Relaxed structures from a DFT study of these cases:
- a single Rh adatom on bare TiN(100)
- a 2-atom Rh cluster on bare TiN(100)
- a 3-atom Rh cluster on bare TiN(100)
- a 4-atom Rh cluster on bare TiN(100)
- a 5-atom Rh cluster on bare TiN(100)
- a 6-atom Rh cluster on bare TiN(100)

They can include metastable forms and reference structures, such as a clean host or a free molecule. Learned potentials proposed many of the starting structures, and made any amorphous part.

A slab (N52Rh4Ti52), relaxed in r2SCAN+rVV10 with the first 52 atoms held:
108
Lattice="10.77 0 0 0 10.77 0 0 0 24.9" pbc="T T F"
N 0 0 2
Ti 2.071 0.414 2
N 4.142 0.828 2
Ti 6.214 1.243 2
N 8.285 1.657 2
Ti 10.356 2.071 2
N 1.657 2.485 2
Ti 3.728 2.9 2
N 5.799 3.314 2
Ti 7.87 3.728 2
N 9.942 4.142 2
Ti 1.243 4.556 2
N 3.314 4.971 2
Ti 5.385 5.385 2
N 7.456 5.799 2
Ti 9.527 6.214 2
N 0.828 6.628 2
Ti 2.9 7.042 2
N 4.971 7.456 2
Ti 7.042 7.87 2
N 9.113 8.285 2
Ti 0.414 8.699 2
N 2.485 9.113 2
Ti 4.556 9.527 2
N 6.628 9.942 2
Ti 8.699 10.356 2
Ti 0 0 4.112
N 2.071 0.414 4.112
Ti 4.142 0.828 4.112
N 6.214 1.243 4.112
Ti 8.285 1.657 4.112
N 10.356 2.071 4.112
Ti 1.657 2.485 4.112
N 3.728 2.9 4.112
Ti 5.799 3.314 4.112
N 7.87 3.728 4.112
Ti 9.942 4.142 4.112
N 1.243 4.556 4.112
Ti 3.314 4.971 4.112
N 5.385 5.385 4.112
Ti 7.456 5.799 4.112
N 9.527 6.214 4.112
Ti 0.828 6.628 4.112
N 2.9 7.042 4.112
Ti 4.971 7.456 4.112
N 7.042 7.87 4.112
Ti 9.113 8.285 4.112
N 0.414 8.699 4.112
Ti 2.485 9.113 4.112
N 4.556 9.527 4.112
Ti 6.628 9.942 4.112
N 8.699 10.356 4.112
Ti 2.067 0.415 6.217
N 4.143 0.831 6.245
Ti 6.218 1.239 6.202
N 8.285 1.658 6.243
Ti 10.355 2.067 6.226
N 1.658 2.485 6.238
Ti 3.736 2.91 6.212
Ti 7.86 3.732 6.215
N 9.941 4.142 6.243
Ti 1.246 4.56 6.216
Ti 5.382 5.401 6.239
Ti 9.521 6.218 6.208
Ti 2.903 7.034 6.233
Ti 7.039 7.862 6.232
Ti 0.425 8.698 6.218
Ti 4.558 9.523 6.205
Ti 8.695 10.351 6.227
N 10.768 10.768 6.24
N 5.8 3.31 6.267
N 3.308 4.965 6.283
N 7.463 5.795 6.283
N 0.822 6.627 6.265
N 4.968 7.467 6.254
N 9.119 8.287 6.264
N 2.484 9.117 6.273
N 6.63 9.945 6.273
Ti 0.001 0.002 8.238
Ti 4.139 0.832 8.235
Ti 8.291 1.655 8.238
Ti 1.652 2.478 8.233
Ti 9.945 4.132 8.235
N 5.393 5.343 8.187
N 2.843 7.039 8.212
N 7.093 7.89 8.211
Ti 5.802 3.298 8.326
Ti 0.816 6.63 8.301
Ti 9.123 8.294 8.298
Ti 2.479 9.135 8.34
N 4.548 9.567 8.299
Ti 6.633 9.964 8.343
N 2.072 0.41 8.393
N 6.215 1.239 8.392
N 10.356 2.068 8.386
N 3.713 2.886 8.359
N 7.893 3.719 8.362
N 1.241 4.539 8.38
Ti 3.29 4.931 8.4
Ti 7.491 5.771 8.404
N 9.533 6.201 8.382
Ti 4.96 7.512 8.4
N 0.399 8.708 8.373
N 8.711 10.372 8.371
Rh 5.364 5.518 10.117
Rh 3.222 7.139 10.145
Rh 6.707 7.841 10.145
Rh 5.015 7.242 11.867

A slab (N52Rh4Ti52), relaxed in RPBE with the first 52 atoms held:
108
Lattice="10.77 0 0 0 10.77 0 0 0 24.9" pbc="T T F"
N 0 0 2
Ti 2.071 0.414 2
N 4.142 0.828 2
Ti 6.214 1.243 2
N 8.285 1.657 2
Ti 10.356 2.071 2
N 1.657 2.485 2
Ti 3.728 2.9 2
N 5.799 3.314 2
Ti 7.87 3.728 2
N 9.942 4.142 2
Ti 1.243 4.556 2
N 3.314 4.971 2
Ti 5.385 5.385 2
N 7.456 5.799 2
Ti 9.527 6.214 2
N 0.828 6.628 2
Ti 2.9 7.042 2
N 4.971 7.456 2
Ti 7.042 7.87 2
N 9.113 8.285 2
Ti 0.414 8.699 2
N 2.485 9.113 2
Ti 4.556 9.527 2
N 6.628 9.942 2
Ti 8.699 10.356 2
Ti 0 0 4.112
N 2.071 0.414 4.112
Ti 4.142 0.828 4.112
N 6.214 1.243 4.112
Ti 8.285 1.657 4.112
N 10.356 2.071 4.112
Ti 1.657 2.485 4.112
N 3.728 2.9 4.112
Ti 5.799 3.314 4.112
N 7.87 3.728 4.112
Ti 9.942 4.142 4.112
N 1.243 4.556 4.112
Ti 3.314 4.971 4.112
N 5.385 5.385 4.112
Ti 7.456 5.799 4.112
N 9.527 6.214 4.112
Ti 0.828 6.628 4.112
N 2.9 7.042 4.112
Ti 4.971 7.456 4.112
N 7.042 7.87 4.112
Ti 9.113 8.285 4.112
N 0.414 8.699 4.112
Ti 2.485 9.113 4.112
N 4.556 9.527 4.112
Ti 6.628 9.942 4.112
N 8.699 10.356 4.112
Ti 6.212 1.248 6.234
Ti 10.358 2.066 6.234
Ti 1.245 4.556 6.235
Ti 4.555 9.528 6.235
N 10.768 0.003 6.323
Ti 2.072 0.418 6.265
N 4.148 0.824 6.313
N 8.285 1.657 6.271
N 1.651 2.49 6.314
Ti 3.727 2.896 6.265
N 5.801 3.31 6.323
Ti 7.858 3.736 6.258
N 9.937 4.144 6.272
N 3.308 4.973 6.326
Ti 5.374 5.365 6.284
N 7.453 5.798 6.285
Ti 9.525 6.224 6.269
N 0.826 6.632 6.286
Ti 2.9 7.042 6.252
N 4.973 7.452 6.286
Ti 7.044 7.86 6.269
N 9.116 8.286 6.285
Ti 0.425 8.719 6.284
N 2.491 9.111 6.326
N 6.633 9.94 6.272
Ti 8.711 10.348 6.258
N 2.075 0.42 8.312
Ti 8.285 1.657 8.287
N 3.724 2.894 8.312
Ti 9.924 4.148 8.287
Ti 7.483 5.811 8.33
Ti 0.803 6.603 8.323
Ti 4.996 7.481 8.323
Ti 9.086 8.273 8.33
Ti 6.645 9.936 8.287
Ti 4.204 0.786 8.425
Ti 1.595 2.528 8.424
N 5.421 5.434 8.36
N 2.9 7.042 8.442
N 0.379 8.651 8.359
Ti 10.721 0.032 8.451
N 6.234 1.234 8.451
N 10.336 2.08 8.451
Ti 5.848 3.282 8.451
N 7.878 3.723 8.459
N 1.229 4.563 8.459
Ti 3.272 5.003 8.452
N 9.524 6.206 8.482
N 7.045 7.878 8.482
Ti 2.527 9.081 8.453
N 4.571 9.521 8.459
N 8.691 10.361 8.459
Rh 2.159 0.556 10.261
Rh 3.64 2.755 10.261
Rh 5.124 4.987 10.275
Rh 0.674 9.094 10.275

A slab (N52Rh4Ti52), relaxed in PBEsol with the first 52 atoms held:
108
Lattice="10.77 0 0 0 10.77 0 0 0 24.9" pbc="T T F"
N 0 0 2
Ti 2.071 0.414 2
N 4.142 0.828 2
Ti 6.214 1.243 2
N 8.285 1.657 2
Ti 10.356 2.071 2
N 1.657 2.485 2
Ti 3.728 2.9 2
N 5.799 3.314 2
Ti 7.87 3.728 2
N 9.942 4.142 2
Ti 1.243 4.556 2
N 3.314 4.971 2
Ti 5.385 5.385 2
N 7.456 5.799 2
Ti 9.527 6.214 2
N 0.828 6.628 2
Ti 2.9 7.042 2
N 4.971 7.456 2
Ti 7.042 7.87 2
N 9.113 8.285 2
Ti 0.414 8.699 2
N 2.485 9.113 2
Ti 4.556 9.527 2
N 6.628 9.942 2
Ti 8.699 10.356 2
Ti 0 0 4.112
N 2.071 0.414 4.112
Ti 4.142 0.828 4.112
N 6.214 1.243 4.112
Ti 8.285 1.657 4.112
N 10.356 2.071 4.112
Ti 1.657 2.485 4.112
N 3.728 2.9 4.112
Ti 5.799 3.314 4.112
N 7.87 3.728 4.112
Ti 9.942 4.142 4.112
N 1.243 4.556 4.112
Ti 3.314 4.971 4.112
N 5.385 5.385 4.112
Ti 7.456 5.799 4.112
N 9.527 6.214 4.112
Ti 0.828 6.628 4.112
N 2.9 7.042 4.112
Ti 4.971 7.456 4.112
N 7.042 7.87 4.112
Ti 9.113 8.285 4.112
N 0.414 8.699 4.112
Ti 2.485 9.113 4.112
N 4.556 9.527 4.112
Ti 6.628 9.942 4.112
N 8.699 10.356 4.112
Ti 2.072 0.417 6.206
N 4.151 0.822 6.248
Ti 6.213 1.246 6.173
N 8.285 1.657 6.215
Ti 10.356 2.068 6.173
N 1.648 2.492 6.248
Ti 3.727 2.897 6.206
Ti 7.857 3.738 6.194
N 9.934 4.146 6.216
Ti 1.242 4.558 6.175
Ti 5.375 5.365 6.227
N 7.455 5.799 6.228
Ti 9.524 6.226 6.204
N 0.826 6.632 6.229
Ti 2.9 7.042 6.191
N 4.974 7.452 6.229
Ti 7.046 7.858 6.203
N 9.114 8.285 6.228
Ti 0.424 8.719 6.227
Ti 4.558 9.526 6.175
N 6.635 9.938 6.216
Ti 8.712 10.346 6.194
N 10.766 0.005 6.257
N 5.803 3.309 6.257
N 3.306 4.974 6.259
N 2.494 9.11 6.259
N 2.079 0.426 8.198
Ti 8.285 1.657 8.187
N 3.72 2.888 8.198
Ti 9.924 4.148 8.188
Ti 7.482 5.811 8.226
Ti 0.803 6.604 8.221
Ti 4.996 7.479 8.221
Ti 9.087 8.273 8.226
Ti 6.646 9.936 8.188
Ti 10.719 0.042 8.321
Ti 4.211 0.781 8.301
N 6.236 1.233 8.334
N 10.334 2.081 8.334
Ti 1.588 2.533 8.301
Ti 5.851 3.272 8.321
N 7.877 3.723 8.342
N 1.226 4.565 8.341
Ti 3.262 5.003 8.322
N 5.426 5.44 8.254
N 2.9 7.042 8.333
N 0.374 8.644 8.254
Ti 2.538 9.081 8.322
N 4.574 9.519 8.341
N 8.692 10.361 8.343
N 9.523 6.207 8.362
N 7.046 7.877 8.362
Rh 2.172 0.574 10.091
Rh 3.627 2.737 10.091
Rh 5.08 4.92 10.093
Rh 0.718 9.161 10.093

A slab (N52Rh4Ti52), relaxed in RPBE with the first 52 atoms held:
108
Lattice="10.77 0 0 0 10.77 0 0 0 24.9" pbc="T T F"
N 0 0 2
Ti 2.071 0.414 2
N 4.142 0.828 2
Ti 6.214 1.243 2
N 8.285 1.657 2
Ti 10.356 2.071 2
N 1.657 2.485 2
Ti 3.728 2.9 2
N 5.799 3.314 2
Ti 7.87 3.728 2
N 9.942 4.142 2
Ti 1.243 4.556 2
N 3.314 4.971 2
Ti 5.385 5.385 2
N 7.456 5.799 2
Ti 9.527 6.214 2
N 0.828 6.628 2
Ti 2.9 7.042 2
N 4.971 7.456 2
Ti 7.042 7.87 2
N 9.113 8.285 2
Ti 0.414 8.699 2
N 2.485 9.113 2
Ti 4.556 9.527 2
N 6.628 9.942 2
Ti 8.699 10.356 2
Ti 0 0 4.112
N 2.071 0.414 4.112
Ti 4.142 0.828 4.112
N 6.214 1.243 4.112
Ti 8.285 1.657 4.112
N 10.356 2.071 4.112
Ti 1.657 2.485 4.112
N 3.728 2.9 4.112
Ti 5.799 3.314 4.112
N 7.87 3.728 4.112
Ti 9.942 4.142 4.112
N 1.243 4.556 4.112
Ti 3.314 4.971 4.112
N 5.385 5.385 4.112
Ti 7.456 5.799 4.112
N 9.527 6.214 4.112
Ti 0.828 6.628 4.112
N 2.9 7.042 4.112
Ti 4.971 7.456 4.112
N 7.042 7.87 4.112
Ti 9.113 8.285 4.112
N 0.414 8.699 4.112
Ti 2.485 9.113 4.112
N 4.556 9.527 4.112
Ti 6.628 9.942 4.112
N 8.699 10.356 4.112
Ti 6.218 1.241 6.237
Ti 9.523 6.218 6.248
Ti 4.557 9.523 6.246
Ti 2.065 0.416 6.257
N 4.142 0.83 6.28
N 8.286 1.658 6.278
Ti 10.355 2.067 6.268
N 1.657 2.485 6.273
Ti 3.733 2.909 6.254
N 5.8 3.311 6.306
Ti 7.863 3.731 6.258
N 9.942 4.142 6.278
Ti 1.245 4.558 6.259
N 3.309 4.966 6.326
Ti 5.382 5.4 6.285
N 7.463 5.796 6.326
N 0.825 6.627 6.306
Ti 2.905 7.034 6.281
N 4.968 7.465 6.299
Ti 7.038 7.862 6.279
N 9.116 8.286 6.304
Ti 0.422 8.699 6.261
N 2.484 9.116 6.311
N 6.63 9.944 6.31
Ti 8.697 10.352 6.272
N 10.768 10.768 6.276
Ti 10.769 0.002 8.303
Ti 4.138 0.833 8.297
Ti 8.293 1.655 8.301
Ti 1.651 2.475 8.297
Ti 9.947 4.13 8.299
N 5.392 5.346 8.269
N 2.852 7.042 8.306
N 7.083 7.889 8.305
N 3.713 2.884 8.447
Ti 5.804 3.289 8.387
Ti 0.811 6.629 8.367
Ti 9.128 8.296 8.365
Ti 2.476 9.144 8.395
N 4.548 9.567 8.385
Ti 6.632 9.973 8.397
N 2.071 0.413 8.482
N 6.215 1.239 8.48
N 10.356 2.067 8.473
N 7.893 3.716 8.45
N 1.239 4.538 8.469
Ti 3.285 4.925 8.467
Ti 7.497 5.767 8.471
N 9.534 6.201 8.472
Ti 4.96 7.511 8.48
N 0.4 8.708 8.463
N 8.711 10.372 8.46
Rh 5.371 5.487 10.231
Rh 3.203 7.126 10.274
Rh 6.731 7.836 10.273
Rh 5.022 7.195 12.045

A slab (N52Rh4Ti52), relaxed in PBEsol with the first 52 atoms held:
108
Lattice="10.77 0 0 0 10.77 0 0 0 24.9" pbc="T T F"
N 0 0 2
Ti 2.071 0.414 2
N 4.142 0.828 2
Ti 6.214 1.243 2
N 8.285 1.657 2
Ti 10.356 2.071 2
N 1.657 2.485 2
Ti 3.728 2.9 2
N 5.799 3.314 2
Ti 7.87 3.728 2
N 9.942 4.142 2
Ti 1.243 4.556 2
N 3.314 4.971 2
Ti 5.385 5.385 2
N 7.456 5.799 2
Ti 9.527 6.214 2
N 0.828 6.628 2
Ti 2.9 7.042 2
N 4.971 7.456 2
Ti 7.042 7.87 2
N 9.113 8.285 2
Ti 0.414 8.699 2
N 2.485 9.113 2
Ti 4.556 9.527 2
N 6.628 9.942 2
Ti 8.699 10.356 2
Ti 0 0 4.112
N 2.071 0.414 4.112
Ti 4.142 0.828 4.112
N 6.214 1.243 4.112
Ti 8.285 1.657 4.112
N 10.356 2.071 4.112
Ti 1.657 2.485 4.112
N 3.728 2.9 4.112
Ti 5.799 3.314 4.112
N 7.87 3.728 4.112
Ti 9.942 4.142 4.112
N 1.243 4.556 4.112
Ti 3.314 4.971 4.112
N 5.385 5.385 4.112
Ti 7.456 5.799 4.112
N 9.527 6.214 4.112
Ti 0.828 6.628 4.112
N 2.9 7.042 4.112
Ti 4.971 7.456 4.112
N 7.042 7.87 4.112
Ti 9.113 8.285 4.112
N 0.414 8.699 4.112
Ti 2.485 9.113 4.112
N 4.556 9.527 4.112
Ti 6.628 9.942 4.112
N 8.699 10.356 4.112
Ti 2.066 0.417 6.194
N 4.142 0.831 6.221
Ti 6.218 1.241 6.181
N 8.286 1.657 6.22
Ti 10.355 2.066 6.202
N 1.657 2.486 6.216
Ti 3.734 2.907 6.194
N 5.8 3.31 6.245
Ti 7.862 3.729 6.197
N 9.941 4.141 6.221
Ti 1.244 4.559 6.197
Ti 5.381 5.401 6.229
Ti 9.524 6.218 6.189
N 0.823 6.627 6.244
Ti 2.902 7.033 6.224
N 4.968 7.467 6.239
Ti 7.041 7.862 6.223
N 9.119 8.287 6.244
Ti 0.423 8.698 6.2
N 2.484 9.118 6.248
Ti 4.557 9.525 6.187
N 6.63 9.945 6.248
Ti 8.696 10.351 6.207
N 10.768 10.768 6.219
N 3.308 4.964 6.263
N 7.464 5.794 6.263
Ti 10.768 0.001 8.2
Ti 4.138 0.834 8.197
Ti 8.293 1.657 8.199
Ti 1.651 2.475 8.195
Ti 9.948 4.13 8.197
N 5.394 5.336 8.169
N 2.844 7.045 8.198
N 7.091 7.894 8.197
N 3.712 2.884 8.335
Ti 5.803 3.289 8.273
N 7.894 3.716 8.337
N 1.239 4.537 8.349
Ti 3.282 4.919 8.339
Ti 7.503 5.763 8.341
Ti 0.811 6.629 8.258
Ti 4.958 7.52 8.347
Ti 9.128 8.296 8.257
N 0.399 8.71 8.347
Ti 2.478 9.145 8.276
N 4.548 9.57 8.284
Ti 6.629 9.973 8.278
N 8.713 10.373 8.343
N 2.07 0.413 8.358
N 6.216 1.239 8.358
N 10.356 2.067 8.352
N 9.535 6.2 8.352
Rh 5.362 5.521 10.079
Rh 3.223 7.09 10.107
Rh 6.726 7.794 10.107
Rh 5.016 7.236 11.816

A slab (N52Rh5Ti52), relaxed in r2SCAN+rVV10 with the first 52 atoms held:
109
Lattice="10.77 0 0 0 10.77 0 0 0 24.9" pbc="T T F"
N 0 0 2
Ti 2.071 0.414 2
N 4.142 0.828 2
Ti 6.214 1.243 2
N 8.285 1.657 2
Ti 10.356 2.071 2
N 1.657 2.485 2
Ti 3.728 2.9 2
N 5.799 3.314 2
Ti 7.87 3.728 2
N 9.942 4.142 2
Ti 1.243 4.556 2
N 3.314 4.971 2
Ti 5.385 5.385 2
N 7.456 5.799 2
Ti 9.527 6.214 2
N 0.828 6.628 2
Ti 2.9 7.042 2
N 4.971 7.456 2
Ti 7.042 7.87 2
N 9.113 8.285 2
Ti 0.414 8.699 2
N 2.485 9.113 2
Ti 4.556 9.527 2
N 6.628 9.942 2
Ti 8.699 10.356 2
Ti 0 0 4.112
N 2.071 0.414 4.112
Ti 4.142 0.828 4.112
N 6.214 1.243 4.112
Ti 8.285 1.657 4.112
N 10.356 2.071 4.112
Ti 1.657 2.485 4.112
N 3.728 2.9 4.112
Ti 5.799 3.314 4.112
N 7.87 3.728 4.112
Ti 9.942 4.142 4.112
N 1.243 4.556 4.112
Ti 3.314 4.971 4.112
N 5.385 5.385 4.112
Ti 7.456 5.799 4.112
N 9.527 6.214 4.112
Ti 0.828 6.628 4.112
N 2.9 7.042 4.112
Ti 4.971 7.456 4.112
N 7.042 7.87 4.112
Ti 9.113 8.285 4.112
N 0.414 8.699 4.112
Ti 2.485 9.113 4.112
N 4.556 9.527 4.112
Ti 6.628 9.942 4.112
N 8.699 10.356 4.112
N 10.766 -0.001 6.239
Ti 2.074 0.405 6.199
Ti 6.204 1.228 6.216
Ti 10.353 2.074 6.208
N 1.654 2.486 6.233
Ti 3.742 2.906 6.204
Ti 7.855 3.728 6.22
N 9.94 4.142 6.238
Ti 1.243 4.564 6.212
Ti 5.385 5.384 6.197
Ti 9.532 6.212 6.216
Ti 2.902 7.047 6.233
N 4.972 7.457 6.244
Ti 7.041 7.873 6.219
Ti 0.419 8.694 6.22
Ti 4.566 9.536 6.21
Ti 8.688 10.353 6.212
N 4.135 0.834 6.269
N 8.287 1.658 6.253
N 5.801 3.309 6.269
N 3.31 4.968 6.274
N 7.465 5.799 6.273
N 0.829 6.627 6.255
N 9.118 8.284 6.257
N 2.481 9.113 6.277
N 6.637 9.94 6.283
Ti 10.767 0.008 8.231
N 6.254 1.263 8.239
Ti 1.627 2.484 8.222
Ti 9.951 4.136 8.233
N 5.397 5.362 8.209
N 4.553 9.541 8.233
Ti 8.326 1.675 8.269
N 3.694 2.892 8.345
Ti 3.267 4.913 8.332
Ti 7.516 5.773 8.339
Ti 0.818 6.619 8.271
N 2.854 7.017 8.31
Ti 4.98 7.428 8.343
N 7.105 7.87 8.294
Ti 9.135 8.285 8.271
N 2.049 0.429 8.359
Ti 4.07 0.884 8.361
N 10.357 2.072 8.388
Ti 5.814 3.303 8.387
N 7.895 3.726 8.367
N 1.238 4.546 8.385
N 9.535 6.202 8.39
N 0.413 8.707 8.39
Ti 2.431 9.139 8.362
Ti 6.688 9.95 8.428
N 8.715 10.358 8.362
Rh 6.003 1.113 10.149
Rh 5.35 5.311 10.129
Rh 3.477 7.327 10.203
Rh 6.446 7.857 10.191
Rh 4.496 9.731 10.159

A slab (N52Rh5Ti52), relaxed in r2SCAN+rVV10 with the first 52 atoms held:
109
Lattice="10.77 0 0 0 10.77 0 0 0 24.9" pbc="T T F"
N 0 0 2
Ti 2.071 0.414 2
N 4.142 0.828 2
Ti 6.214 1.243 2
N 8.285 1.657 2
Ti 10.356 2.071 2
N 1.657 2.485 2
Ti 3.728 2.9 2
N 5.799 3.314 2
Ti 7.87 3.728 2
N 9.942 4.142 2
Ti 1.243 4.556 2
N 3.314 4.971 2
Ti 5.385 5.385 2
N 7.456 5.799 2
Ti 9.527 6.214 2
N 0.828 6.628 2
Ti 2.9 7.042 2
N 4.971 7.456 2
Ti 7.042 7.87 2
N 9.113 8.285 2
Ti 0.414 8.699 2
N 2.485 9.113 2
Ti 4.556 9.527 2
N 6.628 9.942 2
Ti 8.699 10.356 2
Ti 0 0 4.112
N 2.071 0.414 4.112
Ti 4.142 0.828 4.112
N 6.214 1.243 4.112
Ti 8.285 1.657 4.112
N 10.356 2.071 4.112
Ti 1.657 2.485 4.112
N 3.728 2.9 4.112
Ti 5.799 3.314 4.112
N 7.87 3.728 4.112
Ti 9.942 4.142 4.112
N 1.243 4.556 4.112
Ti 3.314 4.971 4.112
N 5.385 5.385 4.112
Ti 7.456 5.799 4.112
N 9.527 6.214 4.112
Ti 0.828 6.628 4.112
N 2.9 7.042 4.112
Ti 4.971 7.456 4.112
N 7.042 7.87 4.112
Ti 9.113 8.285 4.112
N 0.414 8.699 4.112
Ti 2.485 9.113 4.112
N 4.556 9.527 4.112
Ti 6.628 9.942 4.112
N 8.699 10.356 4.112
N 0.001 0.002 6.236
Ti 2.085 0.409 6.219
Ti 6.203 1.248 6.225
N 8.287 1.66 6.238
Ti 10.362 2.084 6.216
Ti 3.726 2.904 6.216
Ti 7.871 3.727 6.211
Ti 1.25 4.561 6.21
Ti 5.375 5.381 6.209
Ti 9.53 6.202 6.208
Ti 2.9 7.044 6.21
Ti 7.033 7.868 6.203
N 9.109 8.286 6.236
Ti 0.419 8.692 6.198
Ti 4.545 9.518 6.241
Ti 8.699 10.364 6.207
N 4.145 0.826 6.275
N 1.658 2.478 6.277
N 5.805 3.311 6.273
N 9.941 4.14 6.258
N 3.316 4.97 6.261
N 7.459 5.797 6.256
N 0.82 6.63 6.266
N 4.979 7.459 6.268
N 2.481 9.114 6.283
N 6.629 9.947 6.251
Ti 8.303 1.657 8.236
N 3.743 2.86 8.231
N 1.22 4.548 8.232
N 2.881 7.036 8.24
Ti 9.101 8.293 8.225
Ti 10.751 10.767 8.228
Ti 4.156 0.832 8.35
Ti 1.627 2.431 8.349
Ti 5.853 3.296 8.342
Ti 9.922 4.133 8.301
N 5.432 5.369 8.25
Ti 7.488 5.794 8.283
Ti 0.736 6.656 8.346
N 7.065 7.883 8.336
N 4.609 9.575 8.298
Ti 6.668 9.973 8.257
N 2.053 0.399 8.371
N 6.24 1.24 8.38
N 10.354 2.056 8.385
N 7.884 3.716 8.387
Ti 3.315 4.972 8.383
N 9.508 6.23 8.381
Ti 5.053 7.468 8.39
N 0.393 8.712 8.358
Ti 2.43 9.12 8.381
N 8.706 10.358 8.387
Rh 3.661 3.175 10.136
Rh 1.323 4.619 10.165
Rh 5.077 5.62 10.168
Rh 2.668 6.873 10.179
Rh 4.261 8.961 10.162

A slab (N52Rh5Ti52), relaxed in r2SCAN+rVV10 with the first 52 atoms held:
109
Lattice="10.77 0 0 0 10.77 0 0 0 24.9" pbc="T T F"
N 0 0 2
Ti 2.071 0.414 2
N 4.142 0.828 2
Ti 6.214 1.243 2
N 8.285 1.657 2
Ti 10.356 2.071 2
N 1.657 2.485 2
Ti 3.728 2.9 2
N 5.799 3.314 2
Ti 7.87 3.728 2
N 9.942 4.142 2
Ti 1.243 4.556 2
N 3.314 4.971 2
Ti 5.385 5.385 2
N 7.456 5.799 2
Ti 9.527 6.214 2
N 0.828 6.628 2
Ti 2.9 7.042 2
N 4.971 7.456 2
Ti 7.042 7.87 2
N 9.113 8.285 2
Ti 0.414 8.699 2
N 2.485 9.113 2
Ti 4.556 9.527 2
N 6.628 9.942 2
Ti 8.699 10.356 2
Ti 0 0 4.112
N 2.071 0.414 4.112
Ti 4.142 0.828 4.112
N 6.214 1.243 4.112
Ti 8.285 1.657 4.112
N 10.356 2.071 4.112
Ti 1.657 2.485 4.112
N 3.728 2.9 4.112
Ti 5.799 3.314 4.112
N 7.87 3.728 4.112
Ti 9.942 4.142 4.112
N 1.243 4.556 4.112
Ti 3.314 4.971 4.112
N 5.385 5.385 4.112
Ti 7.456 5.799 4.112
N 9.527 6.214 4.112
Ti 0.828 6.628 4.112
N 2.9 7.042 4.112
Ti 4.971 7.456 4.112
N 7.042 7.87 4.112
Ti 9.113 8.285 4.112
N 0.414 8.699 4.112
Ti 2.485 9.113 4.112
N 4.556 9.527 4.112
Ti 6.628 9.942 4.112
N 8.699 10.356 4.112
N 10.769 -0.001 6.239
Ti 2.078 0.41 6.217
Ti 6.209 1.237 6.209
N 8.284 1.658 6.239
Ti 10.356 2.071 6.217
N 1.658 2.484 6.239
Ti 3.733 2.906 6.209
Ti 7.864 3.732 6.217
N 9.943 4.143 6.239
Ti 1.247 4.563 6.217
Ti 5.383 5.389 6.226
Ti 9.521 6.218 6.209
Ti 2.903 7.044 6.226
N 4.971 7.456 6.246
Ti 7.038 7.868 6.226
Ti 0.42 8.694 6.209
Ti 4.559 9.524 6.226
Ti 8.694 10.35 6.217
N 4.141 0.832 6.266
N 5.8 3.31 6.266
N 3.309 4.965 6.278
N 7.462 5.795 6.278
N 0.825 6.627 6.266
N 9.117 8.286 6.266
N 2.48 9.117 6.278
N 6.632 9.947 6.278
Ti 10.759 0.008 8.233
Ti 8.292 1.668 8.233
Ti 1.649 2.474 8.233
Ti 9.953 4.135 8.233
N 5.395 5.335 8.215
N 2.85 7.032 8.214
N 7.091 7.88 8.214
N 4.547 9.576 8.214
Ti 4.139 0.84 8.307
Ti 5.802 3.302 8.307
Ti 0.817 6.625 8.307
Ti 9.124 8.288 8.307
N 2.05 0.42 8.376
N 6.228 1.256 8.378
N 10.356 2.071 8.38
N 3.713 2.886 8.378
N 7.892 3.722 8.376
N 1.237 4.535 8.376
Ti 3.279 4.922 8.374
Ti 7.505 5.764 8.374
N 9.541 6.199 8.378
Ti 4.971 7.456 8.361
N 0.401 8.714 8.378
Ti 2.437 9.148 8.375
Ti 6.663 9.99 8.375
N 8.705 10.377 8.376
Rh 5.35 5.619 10.157
Rh 3.133 7.079 10.157
Rh 6.809 7.837 10.157
Rh 4.592 9.295 10.157
Rh 4.971 7.457 11.911
